Relaxed structures from a DFT study of one Cs atom on free-standing pristine monolayer 1H-WSe2

They can include metastable forms and reference structures, such as a clean host or a free molecule. Learned potentials proposed many of the starting structures, and made any amorphous part.

A slab (CsSe54W27, net moment 1 μB), relaxed in r2SCAN+rVV10:
82
Lattice="14.8463 8.5715 0 -14.8463 8.5715 0 0 0 17" pbc="T T F"
Se -3.305 3.811 5.371
Se -0.001 3.808 5.371
Se 3.303 3.811 5.37
Se -8.25 6.665 5.372
Se -4.952 6.663 5.37
Se -1.651 6.662 5.371
Se 1.649 6.662 5.371
Se 4.95 6.663 5.37
Se 8.248 6.664 5.372
Se -13.194 9.524 5.376
Se -9.891 9.52 5.369
Se -6.597 9.521 5.371
Se -3.301 9.517 5.37
Se -0.001 9.515 5.371
Se 3.299 9.517 5.37
Se 6.595 9.521 5.371
Se 9.889 9.52 5.369
Se 13.192 9.524 5.376
Se -8.246 12.379 5.371
Se -4.949 12.376 5.372
Se -1.652 12.37 5.368
Se 1.651 12.37 5.368
Se 4.947 12.376 5.372
Se 8.244 12.379 5.371
Se -3.304 15.232 5.373
Se -0.001 15.228 5.378
Se 3.302 15.232 5.373
W -0.001 1.91 7.034
W -4.955 4.761 7.035
W -1.651 4.759 7.036
W 1.649 4.759 7.036
W 4.953 4.761 7.035
W -9.896 7.618 7.036
W -6.599 7.616 7.035
W -3.302 7.614 7.035
W -0.001 7.612 7.035
W 3.3 7.614 7.035
W 6.597 7.616 7.035
W 9.895 7.618 7.036
W 13.187 7.613 7.033
W -11.532 10.48 7.032
W -8.245 10.475 7.035
W -4.948 10.471 7.035
W -1.651 10.468 7.034
W 1.65 10.468 7.034
W 4.947 10.471 7.035
W 8.243 10.475 7.035
W 11.531 10.48 7.032
W -6.598 13.331 7.035
W -3.297 13.325 7.036
W -0.001 13.308 7.031
W 3.296 13.325 7.036
W 6.596 13.331 7.035
W 1.657 16.184 7.033
Se -3.307 3.812 8.697
Se -0.001 3.811 8.7
Se 3.306 3.812 8.697
Se -8.248 6.664 8.698
Se -4.952 6.664 8.698
Se -1.652 6.664 8.698
Se 1.65 6.664 8.698
Se 4.95 6.664 8.698
Se 8.246 6.664 8.698
Se -13.182 9.53 8.681
Se -9.889 9.522 8.698
Se -6.596 9.521 8.698
Se -3.301 9.517 8.698
Se -0.001 9.514 8.697
Se 3.299 9.517 8.698
Se 6.594 9.521 8.698
Se 9.887 9.522 8.698
Se 13.18 9.53 8.681
Se -8.246 12.38 8.698
Se -4.95 12.375 8.697
Se -1.652 12.367 8.698
Se 1.65 12.367 8.699
Se 4.948 12.375 8.697
Se 8.244 12.38 8.698
Se -3.306 15.231 8.699
Se -0.001 15.213 8.677
Se 3.304 15.231 8.699
Cs 0.001 17.118 11.632

A slab (CsSe54W27, net moment 1 μB), relaxed in r2SCAN+rVV10:
82
Lattice="14.8463 8.5715 0 -14.8463 8.5715 0 0 0 17" pbc="T T F"
Se -3.307 3.8 5.377
Se -0.001 3.799 5.392
Se 3.304 3.799 5.377
Se -8.249 6.653 5.379
Se -4.953 6.655 5.381
Se -1.654 6.656 5.379
Se 1.652 6.656 5.379
Se 4.95 6.655 5.38
Se 8.247 6.653 5.379
Se -13.195 9.509 5.392
Se -9.895 9.512 5.379
Se -6.599 9.511 5.378
Se -3.301 9.511 5.378
Se -0.001 9.51 5.379
Se 3.299 9.51 5.378
Se 6.597 9.511 5.378
Se 9.892 9.512 5.379
Se 13.193 9.509 5.392
Se -8.246 12.369 5.381
Se -4.95 12.367 5.378
Se -1.651 12.364 5.381
Se 1.649 12.364 5.38
Se 4.947 12.367 5.378
Se 8.244 12.369 5.38
Se -3.301 15.221 5.379
Se -0.001 15.218 5.377
Se 3.299 15.221 5.379
W -4.953 4.75 7.046
W -1.666 4.756 7.043
W 1.664 4.756 7.043
W 4.951 4.75 7.046
W -9.898 7.606 7.043
W -6.602 7.608 7.043
W -3.302 7.609 7.043
W -0.002 7.606 7.043
W 3.3 7.609 7.043
W 6.599 7.608 7.043
W 9.896 7.605 7.043
W -11.534 10.473 7.043
W -8.246 10.463 7.043
W -4.95 10.463 7.042
W -1.652 10.46 7.043
W 1.65 10.46 7.043
W 4.948 10.463 7.042
W 8.243 10.463 7.043
W 11.532 10.473 7.043
W -6.596 13.321 7.043
W -3.302 13.317 7.043
W -0.001 13.316 7.045
W 3.299 13.317 7.043
W 6.594 13.32 7.043
W -1.65 16.16 7.043
W 1.647 16.16 7.043
W -0.001 1.891 7.05
Se -3.308 3.801 8.711
Se -0.001 3.821 8.691
Se 3.306 3.8 8.711
Se -8.249 6.653 8.706
Se -4.954 6.658 8.706
Se -1.655 6.66 8.706
Se 1.653 6.66 8.706
Se 4.951 6.658 8.706
Se 8.247 6.653 8.706
Se -13.177 9.498 8.691
Se -9.891 9.511 8.706
Se -6.598 9.511 8.707
Se -3.302 9.511 8.706
Se -0.001 9.511 8.706
Se 3.299 9.511 8.706
Se 6.596 9.511 8.706
Se 9.888 9.511 8.706
Se 13.175 9.498 8.691
Se -8.243 12.368 8.706
Se -4.95 12.366 8.707
Se -1.653 12.362 8.706
Se 1.651 12.362 8.706
Se 4.947 12.366 8.706
Se 8.241 12.368 8.706
Se -3.304 15.217 8.706
Se -0.001 15.216 8.711
Se 3.302 15.217 8.706
Cs -0.001 1.892 11.623

A slab (CsSe54W27, net moment 1 μB), relaxed in r2SCAN+rVV10:
82
Lattice="14.8463 8.5715 0 -14.8463 8.5715 0 0 0 17" pbc="T T F"
Cs 0 0.065 5.368
Se -1.669 0.967 8.321
Se 1.667 0.968 8.322
Se -6.604 3.817 8.303
Se -3.308 3.822 8.301
Se -0.001 3.824 8.301
Se 3.306 3.823 8.301
Se 6.602 3.818 8.303
Se -11.543 6.67 8.3
Se -8.247 6.674 8.303
Se -4.952 6.676 8.302
Se -1.653 6.674 8.302
Se 1.651 6.674 8.302
Se 4.95 6.676 8.302
Se 8.245 6.674 8.303
Se 11.541 6.67 8.3
Se -9.889 9.534 8.302
Se -6.597 9.531 8.302
Se -3.301 9.528 8.301
Se -0.001 9.527 8.301
Se 3.299 9.527 8.302
Se 6.595 9.531 8.302
Se 9.887 9.534 8.303
Se -4.95 12.386 8.301
Se -1.654 12.378 8.303
Se 1.652 12.378 8.302
Se 4.947 12.386 8.301
Se -0.001 15.227 8.316
W -3.317 1.922 9.968
W -0.002 1.92 9.966
W 3.316 1.923 9.968
W -8.252 4.769 9.965
W -4.954 4.771 9.965
W -1.656 4.769 9.963
W 1.655 4.769 9.963
W 4.951 4.771 9.965
W 8.25 4.769 9.965
W -13.192 7.618 9.966
W -9.897 7.629 9.964
W -6.6 7.628 9.966
W -3.301 7.625 9.965
W -0.002 7.624 9.964
W 3.299 7.625 9.965
W 6.597 7.628 9.966
W 9.895 7.628 9.964
W 13.189 7.618 9.966
W -8.244 10.484 9.966
W -4.948 10.482 9.965
W -1.651 10.477 9.965
W 1.649 10.477 9.965
W 4.946 10.482 9.965
W 8.242 10.484 9.966
W -3.301 13.339 9.964
W -0.001 13.324 9.967
W 3.298 13.338 9.963
Se -1.656 0.96 11.622
Se 1.654 0.961 11.621
Se -6.604 3.818 11.629
Se -3.305 3.822 11.632
Se -0.001 3.821 11.626
Se 3.303 3.822 11.632
Se 6.602 3.818 11.629
Se -11.546 6.671 11.628
Se -8.249 6.674 11.628
Se -4.952 6.676 11.629
Se -1.652 6.672 11.627
Se 1.65 6.672 11.627
Se 4.949 6.676 11.629
Se 8.247 6.674 11.628
Se 11.544 6.672 11.628
Se -9.892 9.532 11.631
Se -6.597 9.531 11.63
Se -3.3 9.528 11.629
Se -0.001 9.527 11.629
Se 3.298 9.528 11.629
Se 6.595 9.531 11.63
Se 9.89 9.532 11.631
Se -4.948 12.387 11.629
Se -1.653 12.381 11.628
Se 1.651 12.381 11.629
Se 4.946 12.388 11.629
Se -0.001 15.239 11.624
